Relaxed surfaces of Sc2Ti2N3 (C2/m)

Miller indices refer to the conventional cell with roughly a = 10.6 Å, b = 3.1 Å, c = 5.3 Å, beta = 105.1°. A slab's termination, or an adsorbate's site, needn't be the most stable one. Unless it was free, the lattice is the bulk crystal's, which may come from another functional.

A (31-1) slab with O added as an adsorbate (N12OSc8Ti8), relaxed in RPBE with the first 14 atoms held:
29
Lattice="6.2059 0 0 2.5899 6.1418 0 0 0 22.0851" pbc="T T F"
N 0.026 0.005 6.344
N 5.989 3.09 6.329
Ti 1.203 1.685 6.374
N 2.762 3.037 6.386
Sc 4.307 4.631 6.448
Sc 4.47 1.481 6.454
Ti 7.547 4.493 6.615
Ti 5.889 3.11 8.495
N 4.582 1.494 8.632
N 4.365 4.582 8.645
Sc 0.135 0.023 8.67
Sc 2.862 2.962 8.692
N 7.416 4.539 8.66
Ti 5.907 5.979 8.801
Ti 4.268 4.643 10.792
Sc 4.724 1.517 10.879
Sc 7.437 4.46 10.897
N 2.753 6.07 10.93
N 5.798 6.051 10.949
N 2.992 2.993 10.955
Ti 1.675 1.387 11.06
Ti 2.669 6.098 12.955
Sc 3.078 3.019 13.114
Sc 5.855 6.012 13.118
N 1.568 1.416 13.236
N 4.826 1.458 13.205
Ti 6.354 2.78 13.189
N 7.503 4.472 13.205
O 4.265 4.676 13.242
